Relaxed structures: P-3m1 MgCl2(0001) on 6H SiC(10-10)

8 cells of MgCl2(0001) on 2 of SiC(10-10), with [1-100] along [1-210]; the film is strained by +4.3% and −1.8% in the plane and −0.6% along its normal. The learned potential PET-MAD placed the film on the substrate, for up to three pairs of terminations. DFT then relaxed up to 6 Å on each side of the interface, with the rest of the substrate held and the rest of the film rigid, and the same atoms of each slab alone.

The interface (84 C, 64 Cl, 32 Mg and 84 Si atoms), relaxed in r2SCAN+rVV10:
264
Lattice="6.1485 0 0 0 15.0858 0 0 0 56" pbc="T T F"
C 1.539 1.813 7.419
C 4.613 1.813 7.419
Si 1.536 0.103 7.49
Si 4.611 0.103 7.49
Si 0 2.552 8.062
Si 3.075 2.552 8.062
C 0.001 14.342 8.073
C 3.075 14.342 8.073
Si 3.072 12.49 8.171
Si 6.147 12.49 8.171
C 3.072 4.348 8.296
C 6.146 4.348 8.296
Si 1.535 5.103 8.909
Si 4.609 5.103 8.909
C 1.536 11.892 9.041
C 4.61 11.892 9.041
C 1.534 6.904 9.163
C 4.608 6.904 9.163
Si 1.535 10.034 9.183
Si 4.609 10.034 9.183
C 0.002 1.878 9.943
C 3.076 1.878 9.943
Si 3.071 7.5 9.88
Si 6.146 7.5 9.88
Si 0.001 0.03 9.955
Si 3.075 0.03 9.955
C 3.072 9.418 9.954
C 6.146 9.418 9.954
Si 1.538 2.534 10.8
Si 4.612 2.534 10.8
C 1.538 4.403 10.824
C 4.612 4.403 10.824
Si 1.536 12.566 10.84
Si 4.611 12.566 10.84
C 1.538 14.433 10.796
C 4.612 14.433 10.796
Si 0 5.029 11.683
Si 3.074 5.029 11.683
C 3.073 6.921 11.728
C 6.148 6.921 11.728
Si 3.073 10.047 11.748
Si 6.147 10.047 11.748
C -0.001 11.932 11.702
C 3.074 11.932 11.702
Si 1.537 0.019 12.599
Si 4.612 0.019 12.599
C 1.537 1.891 12.595
C 4.612 1.891 12.595
Si 1.536 7.52 12.589
Si 4.61 7.52 12.589
C 1.536 9.431 12.597
C 4.61 9.431 12.597
Si 0 2.519 13.481
Si 3.074 2.519 13.481
C 0 4.405 13.481
C 3.074 4.405 13.481
Si 0 12.574 13.481
Si 3.074 12.574 13.481
C 0 14.459 13.481
C 3.074 14.459 13.481
Si 1.537 5.031 14.368
Si 4.611 5.031 14.368
C 1.537 6.916 14.368
C 4.611 6.916 14.368
Si 1.537 10.062 14.368
Si 4.611 10.062 14.368
C 1.537 11.948 14.368
C 4.611 11.948 14.368
Si 0 0.004 15.256
Si 3.074 0.004 15.256
C 0 1.895 15.256
C 3.074 1.895 15.256
Si 0 7.547 15.256
Si 3.074 7.547 15.256
C 0 9.438 15.256
C 3.074 9.438 15.256
Si 1.537 2.519 16.143
Si 4.611 2.519 16.143
C 1.537 4.405 16.143
C 4.611 4.405 16.143
Si 1.537 12.574 16.143
Si 4.611 12.574 16.143
C 1.537 14.459 16.143
C 4.611 14.459 16.143
Si 0 5.031 17.031
Si 3.074 5.031 17.031
C 0 6.916 17.031
C 3.074 6.916 17.031
Si 0 10.062 17.031
Si 3.074 10.062 17.031
C 0 11.948 17.031
C 3.074 11.948 17.031
Si 1.537 0.004 17.918
Si 4.611 0.004 17.918
C 1.537 1.895 17.918
C 4.611 1.895 17.918
Si 1.537 7.547 17.918
Si 4.611 7.547 17.918
C 1.537 9.438 17.918
C 4.611 9.438 17.918
Si 0 2.519 18.806
Si 3.074 2.519 18.806
C 0 4.405 18.806
C 3.074 4.405 18.806
Si 0 12.574 18.806
Si 3.074 12.574 18.806
C 0 14.459 18.806
C 3.074 14.459 18.806
Si 1.537 5.031 19.693
Si 4.611 5.031 19.693
C 1.537 6.916 19.693
C 4.611 6.916 19.693
Si 1.537 10.062 19.693
Si 4.611 10.062 19.693
C 1.537 11.948 19.693
C 4.611 11.948 19.693
C 0 1.886 20.569
C 3.074 1.886 20.569
Si 0.001 7.556 20.585
Si 3.073 7.557 20.585
C 0 9.437 20.582
C 3.074 9.437 20.582
Si 0 15.066 20.586
Si 3.074 15.066 20.586
Si 1.537 2.505 21.424
Si 4.612 2.507 21.42
C 1.537 4.388 21.489
C 4.611 4.387 21.469
Si 1.537 12.579 21.497
Si 4.612 12.578 21.497
C 1.537 14.464 21.454
C 4.611 14.463 21.453
Si 3.078 5.008 22.358
Si 6.145 5.008 22.358
C 0.001 6.884 22.393
C 3.074 6.884 22.393
Si 0.004 10.085 22.373
Si 3.07 10.085 22.373
C 0.001 11.964 22.373
C 3.074 11.964 22.373
C 1.537 1.857 23.195
C 4.612 1.852 23.191
Si 4.612 7.585 23.226
C 1.537 9.426 23.224
C 4.611 9.44 23.225
Si 1.537 7.56 23.261
Si 1.537 15.053 23.282
Si 4.611 15.053 23.281
Si 3.075 2.391 24.009
Si 6.148 2.391 24.011
C 0 14.513 24.074
C 3.074 14.513 24.073
C 0.005 4.277 24.204
C 3.07 4.277 24.203
Si 3.077 12.662 24.28
Si 6.146 12.662 24.279
Si 4.612 5.033 24.734
C 1.537 11.91 24.896
C 4.612 11.916 24.91
C 1.538 6.779 25.098
C 4.612 6.804 25.118
Si 1.537 10.093 25.076
Si 4.611 10.099 25.081
Si 1.538 4.868 25.173
Si 0.018 7.636 25.694
Si 3.057 7.637 25.693
C 6.146 9.349 25.738
C 3.076 9.35 25.739
Cl 1.531 1.831 28.366
Cl 4.604 3.774 28.407
Cl 4.61 14.98 28.375
Cl 1.539 13.055 28.459
Cl 1.52 5.68 28.612
Cl 4.607 11.168 28.595
Cl 4.587 7.452 28.712
Cl 1.535 9.312 28.764
Mg 5.616 1.77 29.71
Mg 2.544 14.983 29.714
Mg 2.535 3.669 29.785
Mg 5.625 13.116 29.798
Mg 2.555 11.259 29.942
Mg 5.616 5.564 29.989
Mg 2.54 7.479 30.122
Mg 5.626 9.388 30.052
Cl 3.568 1.793 31.082
Cl 0.5 15.031 31.104
Cl 0.477 3.613 31.158
Cl 3.577 13.19 31.189
Cl 3.54 5.473 31.296
Cl 0.496 11.321 31.309
Cl 0.453 7.419 31.407
Cl 3.581 9.374 31.403
Cl 1.417 1.78 34.351
Cl 4.491 3.665 34.351
Cl 1.417 5.551 34.351
Cl 4.491 7.437 34.351
Cl 1.417 9.322 34.351
Cl 4.491 11.208 34.351
Cl 1.417 13.094 34.351
Cl 4.491 14.98 34.351
Mg 5.507 1.78 35.703
Mg 2.433 3.666 35.703
Mg 5.507 5.551 35.703
Mg 2.433 7.437 35.703
Mg 5.507 9.323 35.703
Mg 2.433 11.209 35.703
Mg 5.507 13.094 35.703
Mg 2.433 14.98 35.703
Cl 3.448 1.779 37.054
Cl 0.374 3.665 37.054
Cl 3.448 5.551 37.054
Cl 0.374 7.436 37.054
Cl 3.448 9.322 37.054
Cl 0.374 11.208 37.054
Cl 3.448 13.094 37.054
Cl 0.374 14.979 37.054
Cl 1.417 1.78 40.16
Cl 4.491 3.665 40.16
Cl 1.417 5.551 40.16
Cl 4.491 7.437 40.16
Cl 1.417 9.322 40.16
Cl 4.491 11.208 40.16
Cl 1.417 13.094 40.16
Cl 4.491 14.98 40.16
Mg 5.507 1.78 41.512
Mg 2.433 3.666 41.512
Mg 5.507 5.551 41.512
Mg 2.433 7.437 41.512
Mg 5.507 9.323 41.512
Mg 2.433 11.209 41.512
Mg 5.507 13.094 41.512
Mg 2.433 14.98 41.512
Cl 3.448 1.779 42.863
Cl 0.374 3.665 42.863
Cl 3.448 5.551 42.863
Cl 0.374 7.436 42.863
Cl 3.448 9.322 42.863
Cl 0.374 11.208 42.863
Cl 3.448 13.094 42.863
Cl 0.374 14.979 42.863
Cl 1.318 1.781 45.93
Cl 4.392 3.666 45.93
Cl 1.318 5.552 45.93
Cl 4.392 7.438 45.93
Cl 1.318 9.324 45.93
Cl 4.392 11.209 45.93
Cl 1.318 13.095 45.93
Cl 4.392 14.981 45.93
Mg 5.406 1.782 47.279
Mg 2.332 3.668 47.279
Mg 5.406 5.554 47.279
Mg 2.332 7.44 47.279
Mg 5.406 9.325 47.279
Mg 2.332 11.211 47.279
Mg 5.406 13.097 47.279
Mg 2.332 14.982 47.279
Cl 3.348 1.781 48.638
Cl 0.274 3.667 48.638
Cl 3.348 5.553 48.638
Cl 0.274 7.438 48.638
Cl 3.348 9.324 48.638
Cl 0.274 11.21 48.638
Cl 3.348 13.095 48.638
Cl 0.274 14.981 48.638

The strained slab of P-3m1 MgCl2(0001) alone (64 Cl and 32 Mg atoms), relaxed in r2SCAN+rVV10:
96
Lattice="6.1485 0 0 0 15.0858 0 0 0 33.6" pbc="T T F"
Cl 1.544 1.671 6.765
Cl 4.619 3.556 6.766
Cl 1.544 5.442 6.765
Cl 4.619 7.327 6.765
Cl 1.545 9.214 6.765
Cl 4.62 11.099 6.765
Cl 1.545 12.985 6.763
Cl 4.618 14.871 6.764
Mg 5.633 1.673 8.123
Mg 2.558 3.559 8.125
Mg 5.634 5.444 8.125
Mg 2.56 7.33 8.125
Mg 5.634 9.215 8.124
Mg 2.56 11.102 8.124
Mg 5.634 12.988 8.124
Mg 2.559 14.873 8.124
Cl 3.574 1.672 9.474
Cl 0.499 3.558 9.474
Cl 3.575 5.443 9.475
Cl 0.5 7.328 9.474
Cl 3.575 9.214 9.474
Cl 0.501 11.1 9.472
Cl 3.576 12.986 9.473
Cl 0.5 14.871 9.473
Cl 1.433 1.668 12.55
Cl 4.507 3.553 12.55
Cl 1.433 5.439 12.55
Cl 4.507 7.325 12.55
Cl 1.433 9.21 12.55
Cl 4.507 11.096 12.55
Cl 1.433 12.982 12.55
Cl 4.507 14.868 12.55
Mg 5.523 1.668 13.902
Mg 2.449 3.554 13.902
Mg 5.523 5.439 13.902
Mg 2.449 7.325 13.902
Mg 5.523 9.211 13.902
Mg 2.449 11.097 13.902
Mg 5.523 12.982 13.902
Mg 2.449 14.868 13.902
Cl 3.464 1.667 15.253
Cl 0.39 3.553 15.253
Cl 3.464 5.439 15.253
Cl 0.39 7.324 15.253
Cl 3.464 9.21 15.253
Cl 0.39 11.096 15.253
Cl 3.464 12.982 15.253
Cl 0.39 14.867 15.253
Cl 1.433 1.668 18.359
Cl 4.507 3.553 18.359
Cl 1.433 5.439 18.359
Cl 4.507 7.325 18.359
Cl 1.433 9.21 18.359
Cl 4.507 11.096 18.359
Cl 1.433 12.982 18.359
Cl 4.507 14.868 18.359
Mg 5.523 1.668 19.711
Mg 2.449 3.554 19.711
Mg 5.523 5.439 19.711
Mg 2.449 7.325 19.711
Mg 5.523 9.211 19.711
Mg 2.449 11.097 19.711
Mg 5.523 12.982 19.711
Mg 2.449 14.868 19.711
Cl 3.464 1.667 21.062
Cl 0.39 3.553 21.062
Cl 3.464 5.439 21.062
Cl 0.39 7.324 21.062
Cl 3.464 9.21 21.062
Cl 0.39 11.096 21.062
Cl 3.464 12.982 21.062
Cl 0.39 14.867 21.062
Cl 1.334 1.669 24.129
Cl 4.408 3.554 24.129
Cl 1.334 5.44 24.129
Cl 4.408 7.326 24.129
Cl 1.334 9.212 24.129
Cl 4.408 11.097 24.129
Cl 1.334 12.983 24.129
Cl 4.408 14.869 24.129
Mg 5.422 1.67 25.478
Mg 2.348 3.556 25.478
Mg 5.422 5.442 25.478
Mg 2.348 7.328 25.478
Mg 5.422 9.213 25.478
Mg 2.348 11.099 25.478
Mg 5.422 12.985 25.478
Mg 2.348 14.87 25.478
Cl 3.364 1.669 26.837
Cl 0.289 3.555 26.837
Cl 3.364 5.441 26.837
Cl 0.289 7.326 26.837
Cl 3.364 9.212 26.837
Cl 0.289 11.098 26.837
Cl 3.364 12.983 26.837
Cl 0.289 14.869 26.837

The interface (84 C, 64 Cl, 32 Mg and 84 Si atoms), relaxed in r2SCAN+rVV10:
264
Lattice="6.1485 0 0 0 15.0858 0 0 0 53.76" pbc="T T F"
Si 1.538 5.045 6.567
Si 4.612 5.045 6.567
C 1.537 11.921 6.59
C 4.611 11.921 6.59
C 1.533 6.829 6.707
C 4.607 6.829 6.707
Si 1.532 10.199 6.836
Si 4.606 10.199 6.836
Si 3.07 7.479 7.389
Si 6.144 7.479 7.389
C 3.069 9.378 7.423
C 6.144 9.378 7.423
C 0.001 1.846 7.602
C 3.075 1.846 7.602
Si 3.073 0.132 7.728
Si 6.147 0.132 7.728
Si 1.537 2.516 8.302
Si 4.612 2.516 8.302
Si 1.536 12.536 8.299
Si 4.611 12.536 8.299
C 1.537 14.413 8.329
C 4.611 14.413 8.329
C 1.538 4.379 8.37
C 4.613 4.379 8.37
Si 0.001 5.031 9.235
Si 3.075 5.031 9.235
C 3.073 6.912 9.247
C 6.147 6.912 9.247
C 3.073 11.944 9.24
C 6.148 11.944 9.24
Si 3.073 10.065 9.262
Si 6.147 10.065 9.262
C 1.537 1.903 10.149
C 4.611 1.903 10.149
Si 1.535 7.527 10.117
Si 4.609 7.527 10.117
C 1.536 9.428 10.12
C 4.61 9.428 10.12
Si 1.537 0.032 10.159
Si 4.611 0.032 10.159
Si -0.001 2.523 11.012
Si 3.074 2.523 11.012
C 0.001 4.409 11.019
C 3.075 4.409 11.019
Si 0 12.567 11.01
Si 3.074 12.567 11.01
C 0 14.45 11.009
C 3.074 14.45 11.009
Si 1.537 5.031 11.902
Si 4.611 5.031 11.902
C 1.537 6.916 11.902
C 4.611 6.916 11.902
Si 1.537 10.062 11.902
Si 4.611 10.062 11.902
C 1.537 11.948 11.902
C 4.611 11.948 11.902
Si 0 0.004 12.79
Si 3.074 0.004 12.79
C 0 1.895 12.79
C 3.074 1.895 12.79
Si 0 7.547 12.79
Si 3.074 7.547 12.79
C 0 9.438 12.79
C 3.074 9.438 12.79
Si 1.537 2.519 13.677
Si 4.611 2.519 13.677
C 1.537 4.405 13.677
C 4.611 4.405 13.677
Si 1.537 12.574 13.677
Si 4.611 12.574 13.677
C 1.537 14.459 13.677
C 4.611 14.459 13.677
Si 0 5.031 14.564
Si 3.074 5.031 14.564
C 0 6.916 14.564
C 3.074 6.916 14.564
Si 0 10.062 14.564
Si 3.074 10.062 14.564
C 0 11.948 14.564
C 3.074 11.948 14.564
Si 1.537 0.004 15.452
Si 4.611 0.004 15.452
C 1.537 1.895 15.452
C 4.611 1.895 15.452
Si 1.537 7.547 15.452
Si 4.611 7.547 15.452
C 1.537 9.438 15.452
C 4.611 9.438 15.452
Si 0 2.519 16.34
Si 3.074 2.519 16.34
C 0 4.405 16.34
C 3.074 4.405 16.34
Si 0 12.574 16.34
Si 3.074 12.574 16.34
C 0 14.459 16.34
C 3.074 14.459 16.34
Si 1.537 5.031 17.227
Si 4.611 5.031 17.227
C 1.537 6.916 17.227
C 4.611 6.916 17.227
Si 1.537 10.062 17.227
Si 4.611 10.062 17.227
C 1.537 11.948 17.227
C 4.611 11.948 17.227
Si 0 0.004 18.114
Si 3.074 0.004 18.114
C 0 1.895 18.114
C 3.074 1.895 18.114
Si 0 7.547 18.114
Si 3.074 7.547 18.114
C 0 9.438 18.114
C 3.074 9.438 18.114
Si 1.537 2.519 19.002
Si 4.611 2.519 19.002
C 1.537 4.405 19.002
C 4.611 4.405 19.002
Si 1.537 12.574 19.002
Si 4.611 12.574 19.002
C 1.537 14.459 19.002
C 4.611 14.459 19.002
Si 0 5.031 19.851
Si 3.074 5.02 19.93
C 0 6.915 19.896
C 3.074 6.905 19.91
Si 0 10.048 19.889
Si 3.074 10.065 19.893
C 0 11.932 19.877
C 3.074 11.956 19.897
C 1.544 1.888 20.789
C 4.603 1.889 20.789
Si 1.536 7.57 20.759
Si 4.612 7.57 20.759
C 1.537 9.441 20.768
C 4.611 9.442 20.768
Si 1.534 15.075 20.791
Si 4.612 15.075 20.791
Si 6.148 2.522 21.643
C 6.147 4.411 21.565
Si 0 12.567 21.626
Si 3.073 2.526 21.686
Si 3.073 12.588 21.677
C 6.147 14.439 21.67
C 3.073 14.477 21.689
C 3.073 4.404 21.778
C 1.561 11.894 22.534
C 4.586 11.894 22.532
Si 1.452 4.996 22.595
Si 4.694 4.997 22.595
C 1.531 6.87 22.603
C 4.617 6.871 22.603
Si 1.543 10.027 22.605
Si 4.605 10.027 22.604
Si -0.001 7.68 23.223
Si 3.074 7.665 23.203
C -0.001 9.399 23.344
C 3.074 9.383 23.35
C 6.146 1.712 23.441
C 3.072 1.927 23.545
Si 3.071 15.036 23.532
Si 6.146 14.981 23.544
Si 1.435 2.611 24.087
Si 4.709 2.612 24.085
Si 1.168 12.699 24.141
Si 4.977 12.698 24.139
C 0.743 4.268 24.162
C 5.4 4.269 24.161
C 1.561 14.391 24.308
C 4.581 14.39 24.307
Cl 3.039 4.248 27.146
Cl 6.101 6.185 27.1
Cl 3.03 8.053 27.1
Cl 6.108 9.979 27.141
Cl 6.098 2.34 27.196
Cl 3.021 11.847 27.177
Cl 3.027 0.526 27.252
Cl 6.114 13.717 27.326
Mg 0.968 4.301 28.466
Mg 4.046 6.174 28.461
Mg 0.964 8.055 28.456
Mg 4.049 9.928 28.485
Mg 0.984 0.507 28.629
Mg 4.037 2.397 28.583
Mg 0.965 11.812 28.591
Mg 4.044 13.72 28.601
Cl 5.071 4.313 29.847
Cl 1.987 6.177 29.819
Cl 5.06 8.047 29.828
Cl 1.967 2.445 29.911
Cl 1.993 9.904 29.855
Cl 5.036 11.778 29.915
Cl 5.057 0.537 29.963
Cl 2.007 13.69 29.963
Cl 2.915 0.51 32.965
Cl 5.989 2.396 32.965
Cl 2.915 4.282 32.965
Cl 5.989 6.167 32.965
Cl 2.915 8.053 32.965
Cl 5.989 9.939 32.965
Cl 2.915 11.825 32.965
Cl 5.989 13.71 32.965
Mg 0.857 0.511 34.317
Mg 3.931 2.396 34.317
Mg 0.857 4.282 34.317
Mg 3.931 6.168 34.317
Mg 0.857 8.054 34.317
Mg 3.931 9.939 34.317
Mg 0.857 11.825 34.317
Mg 3.931 13.711 34.317
Cl 4.946 0.51 35.668
Cl 1.872 2.396 35.668
Cl 4.946 4.281 35.668
Cl 1.872 6.167 35.668
Cl 4.946 8.053 35.668
Cl 1.872 9.938 35.668
Cl 4.946 11.824 35.668
Cl 1.872 13.71 35.668
Cl 2.915 0.51 38.774
Cl 5.989 2.396 38.774
Cl 2.915 4.282 38.774
Cl 5.989 6.167 38.774
Cl 2.915 8.053 38.774
Cl 5.989 9.939 38.774
Cl 2.915 11.825 38.774
Cl 5.989 13.71 38.774
Mg 0.857 0.511 40.126
Mg 3.931 2.396 40.126
Mg 0.857 4.282 40.126
Mg 3.931 6.168 40.126
Mg 0.857 8.054 40.126
Mg 3.931 9.939 40.126
Mg 0.857 11.825 40.126
Mg 3.931 13.711 40.126
Cl 4.946 0.51 41.477
Cl 1.872 2.396 41.477
Cl 4.946 4.281 41.477
Cl 1.872 6.167 41.477
Cl 4.946 8.053 41.477
Cl 1.872 9.938 41.477
Cl 4.946 11.824 41.477
Cl 1.872 13.71 41.477
Cl 2.816 0.511 44.544
Cl 5.89 2.397 44.544
Cl 2.816 4.283 44.544
Cl 5.89 6.168 44.544
Cl 2.816 8.054 44.544
Cl 5.89 9.94 44.544
Cl 2.816 11.826 44.544
Cl 5.89 13.711 44.544
Mg 0.755 0.513 45.893
Mg 3.83 2.399 45.893
Mg 0.755 4.285 45.893
Mg 3.83 6.17 45.893
Mg 0.755 8.056 45.893
Mg 3.83 9.942 45.893
Mg 0.755 11.827 45.893
Mg 3.83 13.713 45.893
Cl 4.846 0.512 47.252
Cl 1.771 2.397 47.252
Cl 4.846 4.283 47.252
Cl 1.771 6.169 47.252
Cl 4.846 8.055 47.252
Cl 1.771 9.94 47.252
Cl 4.846 11.826 47.252
Cl 1.771 13.712 47.252

The interface (84 C, 64 Cl, 32 Mg and 84 Si atoms), relaxed in r2SCAN+rVV10:
264
Lattice="6.1485 0 0 0 15.0858 0 0 0 56" pbc="T T F"
Si 3.066 12.787 7.306
Si 6.14 12.787 7.306
C 1.531 11.799 7.881
C 4.605 11.799 7.881
Si 1.53 9.98 8.127
Si 4.604 9.98 8.127
C 1.536 5.955 8.628
C 4.61 5.955 8.628
C 3.067 9.108 8.6
C 6.142 9.108 8.6
Si 0.001 0.016 8.835
Si 3.075 0.016 8.835
C 3.073 1.814 8.833
C 6.147 1.814 8.833
Si 3.072 7.008 8.856
Si 6.146 7.008 8.856
Si 1.535 2.582 9.438
Si 4.609 2.582 9.438
C 1.535 4.7 9.549
C 4.61 4.7 9.549
Si 1.537 12.525 9.72
Si 4.611 12.525 9.72
C 1.538 14.396 9.661
C 4.612 14.396 9.661
Si 3.073 5.052 10.636
Si 6.147 5.052 10.636
Si 3.074 9.995 10.597
Si 6.148 9.995 10.597
C 0 11.881 10.561
C 3.074 11.881 10.561
C 0.001 6.914 10.713
C 3.075 6.914 10.713
Si 1.538 0.061 11.433
Si 4.612 0.061 11.433
C 1.538 1.963 11.389
C 4.612 1.963 11.389
C 1.537 9.413 11.449
C 4.611 9.413 11.449
Si 1.537 7.526 11.51
Si 4.611 7.526 11.51
Si 0 2.513 12.315
Si 3.074 2.513 12.315
C 0.001 14.475 12.324
C 3.075 14.475 12.324
C 0 4.388 12.369
C 3.074 4.388 12.369
Si 0 12.585 12.361
Si 3.074 12.585 12.361
Si 1.537 5.031 13.244
Si 4.611 5.031 13.244
C 1.537 6.916 13.244
C 4.611 6.916 13.244
Si 1.537 10.062 13.244
Si 4.611 10.062 13.244
C 1.537 11.948 13.244
C 4.611 11.948 13.244
Si 0 0.004 14.131
Si 3.074 0.004 14.131
C 0 1.895 14.131
C 3.074 1.895 14.131
Si 0 7.547 14.131
Si 3.074 7.547 14.131
C 0 9.438 14.131
C 3.074 9.438 14.131
Si 1.537 2.519 15.019
Si 4.611 2.519 15.019
C 1.537 4.405 15.019
C 4.611 4.405 15.019
Si 1.537 12.574 15.019
Si 4.611 12.574 15.019
C 1.537 14.459 15.019
C 4.611 14.459 15.019
Si 0 5.031 15.906
Si 3.074 5.031 15.906
C 0 6.916 15.906
C 3.074 6.916 15.906
Si 0 10.062 15.906
Si 3.074 10.062 15.906
C 0 11.948 15.906
C 3.074 11.948 15.906
Si 1.537 0.004 16.794
Si 4.611 0.004 16.794
C 1.537 1.895 16.794
C 4.611 1.895 16.794
Si 1.537 7.547 16.794
Si 4.611 7.547 16.794
C 1.537 9.438 16.794
C 4.611 9.438 16.794
Si 0 2.519 17.681
Si 3.074 2.519 17.681
C 0 4.405 17.681
C 3.074 4.405 17.681
Si 0 12.574 17.681
Si 3.074 12.574 17.681
C 0 14.459 17.681
C 3.074 14.459 17.681
Si 1.537 5.031 18.569
Si 4.611 5.031 18.569
C 1.537 6.916 18.569
C 4.611 6.916 18.569
Si 1.537 10.062 18.569
Si 4.611 10.062 18.569
C 1.537 11.948 18.569
C 4.611 11.948 18.569
Si 0 0.004 19.456
Si 3.074 0.004 19.456
C 0 1.895 19.456
C 3.074 1.895 19.456
Si 0 7.547 19.456
Si 3.074 7.547 19.456
C 0 9.438 19.456
C 3.074 9.438 19.456
Si 1.537 2.519 20.344
Si 4.611 2.519 20.344
C 1.537 4.405 20.344
C 4.611 4.405 20.344
Si 1.537 12.574 20.344
Si 4.611 12.574 20.344
C 1.537 14.459 20.344
C 4.611 14.459 20.344
Si 0 5.031 21.236
Si 3.074 5.034 21.235
C 0 11.934 21.214
C 3.074 11.937 21.216
C 0 6.932 21.26
C 3.074 6.934 21.256
Si 0 10.067 21.273
Si 3.074 10.069 21.273
C 1.54 1.877 22.13
C 4.606 1.877 22.128
Si 1.537 15.08 22.081
Si 4.611 15.08 22.081
Si 1.538 7.613 22.155
Si 4.61 7.612 22.154
C 1.537 9.518 22.201
C 4.611 9.516 22.201
C 0 14.458 22.865
C 3.074 14.464 22.866
Si 3.073 2.44 23.033
Si 6.147 2.418 23.029
C 3.072 4.341 23.025
C 6.146 4.324 23.024
Si 0.001 12.598 22.961
Si 3.074 12.603 22.962
Si 1.526 4.986 23.868
Si 4.617 4.988 23.866
C 1.542 6.87 23.906
C 4.604 6.871 23.907
C 1.538 12.273 24.014
C 4.612 12.274 24.014
Si 4.608 10.122 24.149
Si 1.539 10.123 24.15
Si 3.073 7.586 24.733
Si 0.001 14.61 24.73
Si 3.074 14.609 24.73
Si -0.001 7.55 24.755
C 3.074 9.377 24.798
C 6.148 9.355 24.779
C 3.07 1.586 24.94
C 6.145 1.583 24.899
C 1.538 13.554 24.981
C 4.611 13.554 24.977
Si 4.611 2.408 25.543
Si 1.529 2.402 25.571
C 1.532 4.299 25.688
C 4.607 4.299 25.686
Si 3.069 5.301 26.163
Si 6.145 5.305 26.263
Cl 0.058 11.068 28.628
Cl 3.13 12.997 28.591
Cl 0.049 14.928 28.633
Cl 3.119 1.722 28.744
Cl 3.127 9.147 28.741
Cl 0.031 3.536 28.872
Cl 3.114 5.378 28.917
Cl 0.045 7.337 28.905
Mg 1.061 12.967 29.913
Mg 4.141 11.111 29.951
Mg 4.135 14.825 29.987
Mg 1.059 1.617 30.127
Mg 1.071 9.269 30.09
Mg 4.147 7.414 30.231
Mg 4.137 3.488 30.266
Mg 1.026 5.455 30.261
Cl 5.174 12.984 31.323
Cl 2.102 11.155 31.363
Cl 2.084 14.815 31.369
Cl 5.141 1.571 31.482
Cl 2.049 3.503 31.546
Cl 2.085 7.353 31.54
Cl 5.163 9.319 31.479
Cl 5.114 5.434 31.57
Cl 2.985 1.696 34.555
Cl 6.059 3.582 34.555
Cl 2.985 5.468 34.555
Cl 6.059 7.354 34.555
Cl 2.985 9.239 34.555
Cl 6.059 11.125 34.555
Cl 2.985 13.011 34.555
Cl 6.059 14.896 34.555
Mg 0.926 1.697 35.906
Mg 4.001 3.583 35.906
Mg 0.926 5.468 35.906
Mg 4.001 7.354 35.906
Mg 0.926 9.24 35.906
Mg 4.001 11.126 35.906
Mg 0.926 13.011 35.906
Mg 4.001 14.897 35.906
Cl 5.016 1.696 37.257
Cl 1.941 3.582 37.257
Cl 5.016 5.468 37.257
Cl 1.941 7.353 37.257
Cl 5.016 9.239 37.257
Cl 1.941 11.125 37.257
Cl 5.016 13.011 37.257
Cl 1.941 14.896 37.257
Cl 2.985 1.696 40.364
Cl 6.059 3.582 40.364
Cl 2.985 5.468 40.364
Cl 6.059 7.354 40.364
Cl 2.985 9.239 40.364
Cl 6.059 11.125 40.364
Cl 2.985 13.011 40.364
Cl 6.059 14.896 40.364
Mg 0.926 1.697 41.715
Mg 4.001 3.583 41.715
Mg 0.926 5.468 41.715
Mg 4.001 7.354 41.715
Mg 0.926 9.24 41.715
Mg 4.001 11.126 41.715
Mg 0.926 13.011 41.715
Mg 4.001 14.897 41.715
Cl 5.016 1.696 43.066
Cl 1.941 3.582 43.066
Cl 5.016 5.468 43.066
Cl 1.941 7.353 43.066
Cl 5.016 9.239 43.066
Cl 1.941 11.125 43.066
Cl 5.016 13.011 43.066
Cl 1.941 14.896 43.066
Cl 2.886 1.698 46.134
Cl 5.96 3.583 46.134
Cl 2.886 5.469 46.134
Cl 5.96 7.355 46.134
Cl 2.886 9.241 46.134
Cl 5.96 11.126 46.134
Cl 2.886 13.012 46.134
Cl 5.96 14.898 46.134
Mg 0.825 1.699 47.483
Mg 3.899 3.585 47.483
Mg 0.825 5.471 47.483
Mg 3.899 7.356 47.483
Mg 0.825 9.242 47.483
Mg 3.899 11.128 47.483
Mg 0.825 13.014 47.483
Mg 3.899 14.899 47.483
Cl 4.915 1.698 48.841
Cl 1.841 3.584 48.841
Cl 4.915 5.469 48.841
Cl 1.841 7.355 48.841
Cl 4.915 9.241 48.841
Cl 1.841 11.127 48.841
Cl 4.915 13.012 48.841
Cl 1.841 14.898 48.841
